Relaxed structures: Pb(001) on B2O3(01−11) (trigonal boria structure)

The metal film is strained to fit the substrate, and the learned potential PET-MAD placed it. DFT then relaxed the substrate's upper half and the film's two nearest planes, with the rest of the film rigid.

The interface (54 B, 81 O and 36 Pb atoms), relaxed in r2SCAN+rVV10:
171
Lattice="-6.4857 9.0341 0 -6.4858 -9.0341 0 0 0 30.7282" pbc="T T F"
O -11.2 1.654 5.5
O -6.876 1.654 5.5
O -2.552 1.654 5.5
O -11.267 -0.705 5.776
O -6.943 -0.705 5.776
O -2.619 -0.705 5.776
B -10.619 0.506 5.929
B -6.295 0.506 5.929
B -1.971 0.507 5.929
O -6.168 -5.651 6.043
O -8.33 3.383 6.043
O -4.006 3.383 6.043
B -6.655 -4.462 6.436
O -8.02 -4.31 6.381
O -3.696 -4.31 6.381
B -8.817 4.572 6.436
B -4.493 4.572 6.436
O -5.858 4.724 6.381
B -5.274 -6.573 6.46
B -7.436 2.461 6.46
B -3.112 2.461 6.46
O -10.18 -3.382 6.752
O -5.857 -3.382 6.752
B -8.807 -3.27 6.763
B -4.484 -3.27 6.763
O -9.509 0.568 6.755
O -5.186 0.568 6.755
O -0.862 0.568 6.755
O -8.018 5.652 6.752
B -6.646 5.764 6.763
B -11.532 -1.299 6.985
B -7.208 -1.299 6.985
B -2.884 -1.299 6.985
O -8.306 -2.08 7.183
O -3.982 -2.08 7.183
O -6.144 6.954 7.183
O -4.968 -6.821 7.79
O -7.13 2.213 7.79
O -2.806 2.213 7.79
B -9.818 0.044 7.981
B -5.494 0.044 7.981
B -1.17 0.044 7.981
O -10.861 -0.85 8.108
O -6.537 -0.85 8.108
O -2.213 -0.85 8.108
O -6.629 -5.603 8.932
O -8.79 3.432 8.932
O -4.467 3.432 8.932
B -5.557 -6.456 8.971
B -7.719 2.578 8.971
B -3.395 2.578 8.971
O -9.113 0.453 9.068
O -4.79 0.453 9.068
O -0.466 0.453 9.068
O -8.321 -4.143 9.532
O -3.997 -4.143 9.532
O -6.159 4.891 9.532
B -7.285 -4.939 9.93
O -10.174 -2.801 9.938
O -5.85 -2.801 9.938
B -9.447 4.095 9.93
B -5.123 4.095 9.93
O -8.012 6.233 9.938
B -8.811 -2.956 9.995
B -4.488 -2.956 9.995
B -6.65 6.078 9.995
O -4.977 -6.872 10.153
O -7.139 2.162 10.153
O -2.815 2.162 10.153
O -8.013 -1.885 10.315
O -3.689 -1.885 10.316
B -10.972 -1.736 10.27
B -6.648 -1.736 10.271
B -2.324 -1.737 10.271
O -5.851 7.149 10.314
B -9.416 0.202 10.393
B -5.092 0.202 10.393
B -0.768 0.202 10.393
O -10.468 -0.574 10.788
O -6.144 -0.574 10.788
O -1.821 -0.574 10.788
O -6.942 -5.157 11.237
O -9.104 3.878 11.236
O -4.78 3.875 11.237
B -5.534 -7.301 11.34
B -7.697 1.733 11.34
B -3.373 1.735 11.341
O -6.591 -8.171 11.386
O -8.754 0.863 11.386
O -4.43 0.864 11.386
O -8.667 -3.831 12.204
O -4.345 -3.831 12.208
O -6.504 5.205 12.2
B -7.631 -4.734 12.328
B -9.793 4.3 12.328
B -5.472 4.297 12.327
O -11.427 2.105 12.517
O -7.106 2.106 12.517
O -2.782 2.107 12.519
O -10.448 -2.622 13.142
O -8.284 6.419 13.135
O -6.121 -2.622 13.152
B -9.348 -3.401 13.33
B -5.019 -3.398 13.337
B -7.182 5.642 13.325
O -7.318 -5.265 13.55
O -9.477 3.768 13.548
O -5.164 3.764 13.548
B -10.95 -1.439 13.579
B -6.625 -1.435 13.573
B -2.302 -1.432 13.569
O -7.999 -1.322 13.571
O -3.675 -1.32 13.572
O -5.838 7.709 13.581
B -5.242 -7.175 13.848
B -7.412 1.864 13.848
B -8.798 -0.245 13.898
B -4.473 -0.242 13.899
B -3.081 1.86 13.851
B -6.634 8.791 13.9
O -10.162 -0.398 13.963
O -5.839 -0.39 13.953
O -1.514 -0.391 13.954
O -6.145 -8.082 14.274
O -8.313 0.952 14.272
O -3.984 0.952 14.28
B -8.42 -5.214 14.383
B -4.093 -5.212 14.381
B -6.265 3.825 14.383
O -9.092 -4.015 14.529
O -4.755 -4.009 14.536
O -6.924 5.032 14.525
O -4.669 -6.37 14.804
O -6.85 2.672 14.806
O -2.506 2.662 14.808
Pb -6.349 -0.277 17.839
Pb -1.309 0.662 17.837
Pb -9.224 1.674 17.831
Pb -4.253 2.73 17.849
Pb -5.724 -5.287 17.888
Pb -8.438 -3.268 17.865
Pb -3.431 -2.262 17.894
Pb -11.367 -1.247 17.857
Pb -7.048 4.736 17.92
Pb -8.198 -5.849 20.069
Pb -5.961 -2.752 20.089
Pb -8.855 -0.786 20.096
Pb -3.823 0.226 20.08
Pb -11.759 1.229 20.069
Pb -6.727 2.201 20.093
Pb -9.609 4.204 20.064
Pb -4.499 5.279 20.076
Pb -7.399 7.248 20.096
Pb -5.604 -5.311 22.656
Pb -8.487 -3.304 22.656
Pb -3.442 -2.3 22.656
Pb -11.369 -1.296 22.656
Pb -6.325 -0.292 22.656
Pb -1.28 0.711 22.656
Pb -9.207 1.715 22.656
Pb -4.163 2.719 22.656
Pb -7.045 4.727 22.656
Pb -8.126 -5.813 25.133
Pb -5.965 -2.802 25.133
Pb -8.847 -0.794 25.133
Pb -3.803 0.209 25.133
Pb -11.73 1.213 25.133
Pb -6.685 2.217 25.133
Pb -9.568 4.225 25.133
Pb -4.523 5.228 25.133
Pb -7.406 7.236 25.133

The strained film alone (36 Pb atoms), relaxed in r2SCAN+rVV10:
36
Lattice="-6.4857 9.0341 0 -6.4858 -9.0341 0 0 0 30.7282" pbc="T T F"
Pb -6.349 -0.277 17.839
Pb -1.309 0.662 17.837
Pb -9.224 1.674 17.831
Pb -4.253 2.73 17.849
Pb -5.724 -5.287 17.888
Pb -8.438 -3.268 17.865
Pb -3.431 -2.262 17.894
Pb -11.367 -1.247 17.857
Pb -7.048 4.736 17.92
Pb -8.198 -5.849 20.069
Pb -5.961 -2.752 20.089
Pb -8.855 -0.786 20.096
Pb -3.823 0.226 20.08
Pb -11.759 1.229 20.069
Pb -6.727 2.201 20.093
Pb -9.609 4.204 20.064
Pb -4.499 5.279 20.076
Pb -7.399 7.248 20.096
Pb -5.604 -5.311 22.656
Pb -8.487 -3.304 22.656
Pb -3.442 -2.3 22.656
Pb -11.369 -1.296 22.656
Pb -6.325 -0.292 22.656
Pb -1.28 0.711 22.656
Pb -9.207 1.715 22.656
Pb -4.163 2.719 22.656
Pb -7.045 4.727 22.656
Pb -8.126 -5.813 25.133
Pb -5.965 -2.802 25.133
Pb -8.847 -0.794 25.133
Pb -3.803 0.209 25.133
Pb -11.73 1.213 25.133
Pb -6.685 2.217 25.133
Pb -9.568 4.225 25.133
Pb -4.523 5.228 25.133
Pb -7.406 7.236 25.133

The substrate's slab alone (54 B and 81 O atoms), relaxed in r2SCAN+rVV10:
135
Lattice="-6.4857 9.0341 0 -6.4858 -9.0341 0 0 0 30.7282" pbc="T T F"
O -11.2 1.654 5.5
O -6.876 1.654 5.5
O -2.552 1.654 5.5
O -11.267 -0.705 5.776
O -6.943 -0.705 5.776
O -2.619 -0.705 5.776
B -10.619 0.506 5.929
B -6.295 0.506 5.929
B -1.971 0.507 5.929
O -6.168 -5.651 6.043
O -8.33 3.383 6.043
O -4.006 3.383 6.043
B -6.655 -4.462 6.436
O -8.02 -4.31 6.381
O -3.696 -4.31 6.381
B -8.817 4.572 6.436
B -4.493 4.572 6.436
O -5.858 4.724 6.381
B -5.274 -6.573 6.46
B -7.436 2.461 6.46
B -3.112 2.461 6.46
O -10.18 -3.382 6.752
O -5.857 -3.382 6.752
B -8.807 -3.27 6.763
B -4.484 -3.27 6.763
O -9.509 0.568 6.755
O -5.186 0.568 6.755
O -0.862 0.568 6.755
O -8.018 5.652 6.752
B -6.646 5.764 6.763
B -11.532 -1.299 6.985
B -7.208 -1.299 6.985
B -2.884 -1.299 6.985
O -8.306 -2.08 7.183
O -3.982 -2.08 7.183
O -6.144 6.954 7.183
O -4.968 -6.821 7.79
O -7.13 2.213 7.79
O -2.806 2.213 7.79
B -9.818 0.044 7.981
B -5.494 0.044 7.981
B -1.17 0.044 7.981
O -10.861 -0.85 8.108
O -6.537 -0.85 8.108
O -2.213 -0.85 8.108
O -6.629 -5.603 8.932
O -8.79 3.432 8.932
O -4.467 3.432 8.932
B -5.557 -6.456 8.971
B -7.719 2.578 8.971
B -3.395 2.578 8.971
O -9.113 0.453 9.068
O -4.79 0.453 9.068
O -0.466 0.453 9.068
O -8.321 -4.143 9.532
O -3.997 -4.143 9.532
O -6.159 4.891 9.532
B -7.285 -4.939 9.93
O -10.174 -2.801 9.938
O -5.85 -2.801 9.938
B -9.447 4.095 9.93
B -5.123 4.095 9.93
O -8.012 6.233 9.938
B -8.811 -2.956 9.995
B -4.488 -2.956 9.995
B -6.65 6.078 9.995
O -4.977 -6.872 10.153
O -7.139 2.162 10.153
O -2.815 2.162 10.153
O -8.013 -1.882 10.309
O -3.689 -1.882 10.309
B -10.972 -1.734 10.263
B -6.648 -1.734 10.263
B -2.324 -1.734 10.263
O -5.851 7.152 10.309
B -9.415 0.202 10.393
B -5.091 0.202 10.393
B -0.767 0.202 10.393
O -10.468 -0.573 10.788
O -6.144 -0.573 10.788
O -1.82 -0.573 10.788
O -6.949 -5.159 11.238
O -9.111 3.875 11.238
O -4.787 3.875 11.238
B -5.539 -7.294 11.34
B -7.701 1.74 11.34
B -3.377 1.74 11.34
O -6.594 -8.169 11.387
O -8.756 0.865 11.387
O -4.432 0.865 11.387
O -8.679 -3.826 12.191
O -4.355 -3.826 12.191
O -6.517 5.208 12.191
B -7.646 -4.733 12.323
B -9.808 4.301 12.323
B -5.484 4.301 12.323
O -11.442 2.121 12.519
O -7.118 2.121 12.519
O -2.794 2.121 12.519
O -10.459 -2.607 13.112
O -6.136 -2.607 13.112
O -8.297 6.427 13.112
B -9.358 -3.383 13.313
B -5.034 -3.382 13.313
B -7.196 5.652 13.313
O -7.344 -5.257 13.55
B -10.961 -1.42 13.538
B -6.638 -1.42 13.538
B -2.314 -1.42 13.538
O -8.011 -1.307 13.546
O -3.687 -1.307 13.546
O -9.506 3.777 13.55
O -5.183 3.777 13.55
O -5.849 7.727 13.546
B -5.267 -7.154 13.849
B -7.429 1.88 13.849
B -3.105 1.88 13.849
O -10.174 -0.384 13.934
O -5.85 -0.384 13.934
O -1.526 -0.384 13.934
B -8.81 -0.228 13.871
B -4.486 -0.228 13.871
B -6.648 8.806 13.871
O -6.161 -8.074 14.269
O -8.323 0.96 14.269
O -3.999 0.96 14.269
B -8.454 -5.192 14.373
B -4.13 -5.192 14.373
B -6.292 3.842 14.373
O -9.101 -3.98 14.521
O -4.778 -3.98 14.521
O -6.94 5.054 14.521
O -4.713 -6.339 14.806
O -6.875 2.695 14.806
O -2.551 2.695 14.806

The strained film alone (36 Pb atoms), relaxed in r2SCAN+rVV10:
36
Lattice="-6.4857 9.0341 0 -6.4858 -9.0341 0 0 0 30.7282" pbc="T T F"
Pb -5.399 -5.437 16.977
Pb -8.282 -3.429 16.977
Pb -3.237 -2.425 16.977
Pb -11.165 -1.422 16.977
Pb -6.12 -0.418 16.977
Pb -1.076 0.586 16.977
Pb -9.003 1.59 16.977
Pb -3.958 2.594 16.977
Pb -6.841 4.601 16.977
Pb -7.922 -5.939 19.189
Pb -5.76 -2.927 19.189
Pb -8.642 -0.92 19.189
Pb -3.598 0.084 19.189
Pb -11.525 1.088 19.189
Pb -6.48 2.092 19.189
Pb -9.363 4.099 19.189
Pb -4.318 5.103 19.189
Pb -7.201 7.11 19.189
Pb -5.399 -5.435 21.755
Pb -8.281 -3.428 21.755
Pb -3.237 -2.424 21.755
Pb -11.164 -1.42 21.755
Pb -6.119 -0.416 21.755
Pb -1.075 0.588 21.755
Pb -9.002 1.591 21.755
Pb -3.957 2.595 21.755
Pb -6.84 4.603 21.755
Pb -7.921 -5.937 24.232
Pb -5.759 -2.926 24.232
Pb -8.642 -0.918 24.232
Pb -3.597 0.086 24.232
Pb -11.524 1.089 24.232
Pb -6.48 2.093 24.232
Pb -9.362 4.101 24.232
Pb -4.318 5.105 24.232
Pb -7.2 7.112 24.232
